Relaxed structures from a DFT study of the aqueous equilibrium [VOF(H2O)4]⁺ + F⁻ ⇌ [VOF2(H2O)3] + H2O

They can include metastable forms and fragments. Learned potentials proposed many of the starting structures.

A dissolved species (2 F, 4 H, 3 O and 1 V atoms, doublet), relaxed in B3LYP-D4 in a continuum of water:
10
pbc="F F F"
V -0.011 0.281 0.02
F -0.092 -0.572 1.659
F 0.27 -0.347 -1.697
O 2.043 0.137 0.242
O -0.219 1.856 0.103
O -1.942 -0.406 -0.244
H 2.371 -0.312 1.04
H 2.555 -0.206 -0.51
H -2.389 -0.185 -1.079
H -2.586 -0.247 0.467

A dissolved species (2 F, 6 H, 4 O and 1 V atoms, doublet), relaxed in B3LYP-D4 in a continuum of water:
13
pbc="F F F"
V 0.475 -0.442 -0.541
F 1.744 0.504 0.474
F -1.282 -0.977 -0.949
O 1.356 -1.187 -1.643
O -0.863 0.665 1.136
O 0.505 -1.92 0.924
O 0.107 1.318 -1.589
H -0.505 1.52 1.42
H -1.765 0.854 0.834
H -0.361 -2.287 1.17
H 0.948 -1.683 1.756
H 0.468 2.131 -1.197
H -0.825 1.504 -1.795

A dissolved species (2 F, 4 H, 3 O and 1 V atoms, doublet), relaxed in B3LYP-D4 in a continuum of water:
10
pbc="F F F"
V 0.346 0.138 0.174
F 0.282 0.423 -1.654
F -0.84 -0.642 1.362
O 0.881 -1.8 -0.303
O -0.872 1.802 0.317
O 1.679 0.671 0.858
H 0.393 -2.516 0.138
H -1.136 2.237 -0.511
H 0.939 -2.032 -1.245
H -1.672 1.719 0.864

A dissolved species with 12 outer waters (2 F, 28 H, 15 O and 1 V atoms, doublet), relaxed in B3LYP-D4 in a continuum of water:
46
pbc="F F F"
V -1.426 -0.859 -0.65
F -0.453 -0.312 -2.138
F -3.031 -1.751 -0.551
O -0.574 -2.667 -0.987
O -2.542 0.826 -0.948
O -0.78 -0.505 0.783
H -0.777 -3.345 -0.275
H -2.008 1.663 -1.028
H 0.423 -2.598 -1.073
H -3.224 0.973 -0.23
O 2.736 0.299 -0.994
H 2.043 0.806 -0.505
H 3.542 0.404 -0.433
O -0.9 2.955 -1.198
H -1.217 3.87 -1.226
H -0.489 2.765 -2.086
O -1.191 -4.403 0.919
H -0.428 -4.595 1.484
H -1.868 -4.001 1.524
O 4.828 0.837 0.726
H 4.261 1.446 1.262
H 5.041 0.101 1.32
O 0.895 1.734 0.508
H 0.333 0.978 0.777
H 0.303 2.292 -0.047
O 3.074 2.559 1.951
H 2.912 2.431 2.898
H 2.232 2.298 1.505
O 0.16 1.978 -3.458
H 1.147 1.991 -3.439
H -0.072 1.097 -3.094
O -3.134 -3.317 2.499
H -3.167 -3.711 3.384
H -3.023 -2.349 2.652
O 2.052 -2.34 -1.247
H 2.299 -1.386 -1.127
H 2.562 -2.819 -0.576
O -2.764 -0.572 2.733
H -1.954 -0.501 2.18
H -2.514 -0.24 3.609
O -4.282 1.037 1.056
H -3.81 0.521 1.753
H -4.371 1.932 1.418
O 2.915 1.864 -3.233
H 2.925 1.261 -2.447
H 3.318 1.352 -3.95

A dissolved species with 12 outer waters (2 F, 30 H, 16 O and 1 V atoms, doublet), relaxed in B3LYP-D4 in a continuum of water:
49
pbc="F F F"
V -1.184 -1.272 -1.097
F 0.606 -1.042 -0.48
F -3.044 -0.81 -1.3
O -1.083 -2.603 -1.96
O -1.331 0.833 0.225
O -1.619 -2.033 0.724
O -0.738 0.098 -2.559
H -0.762 1.502 -0.19
H -2.225 1.21 0.187
H -2.421 -1.705 1.227
H -0.871 -2.065 1.394
H -0.148 0.868 -2.325
H -1.539 0.464 -3.017
O -3.64 -1.113 2.187
H -4.15 -0.511 1.591
H -4.269 -1.801 2.454
O 2.175 1.04 0.165
H 2.159 1.313 1.116
H 1.583 0.26 0.091
O 3.05 1.156 -3.576
H 3.559 0.752 -2.841
H 2.282 1.561 -3.124
O 0.17 -1.986 2.67
H 1.133 -2.022 2.452
H -0.011 -1.043 2.885
O 0.9 2.114 -1.943
H 0.576 3.024 -1.871
H 1.373 1.908 -1.094
O 4.251 0.028 -1.264
H 3.619 0.476 -0.646
H 5.139 0.267 -0.959
O -4.829 0.424 0.27
H -4.627 1.372 0.293
H -4.2 0.04 -0.382
O -0.51 0.697 2.873
H -0.864 0.778 1.956
H -1.222 0.991 3.461
O 2.033 1.69 2.816
H 2.051 2.643 2.989
H 1.091 1.42 2.94
O -3.175 0.733 -3.528
H -3.436 0.215 -2.737
H -3.482 1.636 -3.352
O 2.956 -2.384 -0.632
H 2.055 -2.004 -0.697
H 3.537 -1.642 -0.911
O 2.882 -2.081 2.111
H 3.222 -1.188 2.274
H 2.978 -2.21 1.133
